Relaxed structures: P-3m1 BaMg2Sb2(0001) on R-3m Sb2Te3(0001)

3 cells of BaMg2Sb2(0001) on 4 of Sb2Te3(0001), with [01-10] along [1-210]; the film is strained by +3.5% and +3.5% in the plane and −2.2% along its normal. The learned potential PET-MAD placed the film on the substrate, for up to three pairs of terminations. DFT then relaxed up to 6 Å on each side of the interface, with the rest of the substrate held and the rest of the film rigid, and the same atoms of each slab alone.

The interface (9 Ba, 18 Mg, 42 Sb and 36 Te atoms), relaxed in r2SCAN+rVV10:
105
Lattice="8.5641 0 0 -4.2821 7.4168 0 0 0 67.2" pbc="T T F"
Te 0.005 0 7.438
Te 4.287 0 7.438
Te -2.136 3.709 7.438
Te 2.146 3.709 7.438
Sb 2.145 1.239 9.13
Sb 6.427 1.239 9.13
Sb 0.004 4.948 9.13
Sb 4.286 4.948 9.13
Te 0.002 2.474 11.102
Te 4.284 2.474 11.102
Te -2.139 6.183 11.102
Te 2.143 6.183 11.102
Sb 0 0 13.069
Sb 4.282 0 13.069
Sb -2.141 3.708 13.069
Sb 2.141 3.708 13.069
Te 2.141 1.236 14.77
Te 6.423 1.236 14.77
Te 0 4.944 14.77
Te 4.282 4.944 14.77
Te 0 2.472 17.799
Te 4.282 2.472 17.799
Te -2.141 6.181 17.799
Te 2.141 6.181 17.799
Sb 0 0 19.5
Sb 4.282 0 19.5
Sb -2.141 3.708 19.5
Sb 2.141 3.708 19.5
Te 2.141 1.236 21.474
Te 6.423 1.236 21.474
Te 0 4.944 21.474
Te 4.282 4.944 21.474
Sb 0 2.472 23.448
Sb 4.282 2.472 23.448
Sb -2.141 6.181 23.448
Sb 2.141 6.181 23.448
Te 0 0 25.149
Te 4.282 0 25.149
Te -2.141 3.708 25.149
Te 2.141 3.708 25.149
Te 2.141 1.236 28.178
Te 6.423 1.236 28.178
Te 0 4.944 28.178
Te 4.282 4.944 28.178
Sb 0 2.472 29.879
Sb 4.282 2.472 29.879
Sb -2.141 6.181 29.879
Sb 2.141 6.181 29.879
Te -0.001 7.414 31.844
Te -2.133 3.747 31.874
Te 2.169 3.687 31.873
Te 4.252 7.398 31.87
Sb 6.526 1.146 33.799
Sb 2.167 1.354 33.807
Sb -0.118 4.913 33.816
Sb 4.283 4.935 33.922
Te -0.013 2.47 35.546
Te 4.212 2.469 35.597
Te -2.115 6.143 35.603
Te 2.162 6.243 35.603
Mg 7.154 0.021 38.288
Mg 2.864 2.502 38.291
Mg -1.423 4.96 38.291
Sb 1.428 0.048 38.974
Sb 5.748 2.494 38.976
Sb 1.421 4.945 38.971
Ba 4.294 0.023 41.125
Ba 4.293 4.968 41.121
Ba 0.01 2.495 41.159
Sb 7.147 0.022 43.259
Sb 2.865 2.495 43.259
Sb -1.417 4.967 43.259
Mg 1.438 0.022 44.099
Mg 5.72 2.494 44.099
Mg 1.438 4.966 44.099
Mg 7.146 0.021 46.133
Mg 2.864 2.493 46.133
Mg -1.418 4.965 46.133
Sb 1.436 0.022 46.974
Sb 5.718 2.495 46.974
Sb 1.436 4.967 46.974
Ba 4.292 0.022 49.101
Ba 0.01 2.494 49.101
Ba 4.292 4.966 49.101
Sb 7.147 0.022 51.227
Sb 2.865 2.495 51.227
Sb -1.417 4.967 51.227
Mg 1.438 0.022 52.068
Mg 5.72 2.494 52.068
Mg 1.438 4.966 52.068
Mg 7.146 0.021 54.102
Mg 2.864 2.493 54.102
Mg -1.418 4.965 54.102
Sb 1.436 0.022 54.942
Sb 5.718 2.495 54.942
Sb 1.436 4.967 54.942
Ba 4.292 0.025 57.053
Ba 0.01 2.497 57.053
Ba 4.292 4.97 57.053
Sb 7.141 0.021 59.293
Sb 2.859 2.493 59.293
Sb -1.423 4.966 59.293
Mg 1.431 0.022 59.748
Mg 5.713 2.494 59.748
Mg 1.431 4.967 59.748

The strained slab of P-3m1 BaMg2Sb2(0001) alone (9 Ba, 18 Mg and 18 Sb atoms), relaxed in r2SCAN+rVV10:
45
Lattice="8.5641 0 0 -4.2821 7.4168 0 0 0 34.56" pbc="T T F"
Mg 7.146 0.026 6.635
Mg 2.863 2.498 6.635
Mg -1.418 4.97 6.635
Sb 1.437 0.023 7.088
Sb 5.719 2.495 7.088
Sb 1.437 4.968 7.086
Ba 4.29 0.024 9.325
Ba 0.008 2.495 9.328
Ba 4.292 4.968 9.325
Sb 7.145 0.026 11.435
Sb 2.863 2.498 11.435
Sb -1.419 4.971 11.435
Mg 1.436 0.025 12.276
Mg 5.718 2.498 12.276
Mg 1.436 4.97 12.276
Mg 7.144 0.025 14.31
Mg 2.862 2.497 14.31
Mg -1.42 4.969 14.31
Sb 1.434 0.026 15.151
Sb 5.716 2.498 15.151
Sb 1.434 4.971 15.151
Ba 4.29 0.026 17.278
Ba 0.008 2.498 17.278
Ba 4.29 4.97 17.278
Sb 7.145 0.026 19.404
Sb 2.863 2.498 19.404
Sb -1.419 4.971 19.404
Mg 1.436 0.025 20.244
Mg 5.718 2.498 20.244
Mg 1.436 4.97 20.244
Mg 7.144 0.025 22.278
Mg 2.862 2.497 22.278
Mg -1.42 4.969 22.278
Sb 1.434 0.026 23.119
Sb 5.716 2.498 23.119
Sb 1.434 4.971 23.119
Ba 4.29 0.029 25.229
Ba 0.008 2.501 25.229
Ba 4.29 4.973 25.229
Sb 7.139 0.025 27.47
Sb 2.857 2.497 27.47
Sb -1.425 4.97 27.47
Mg 1.429 0.026 27.925
Mg 5.711 2.498 27.925
Mg 1.429 4.971 27.925
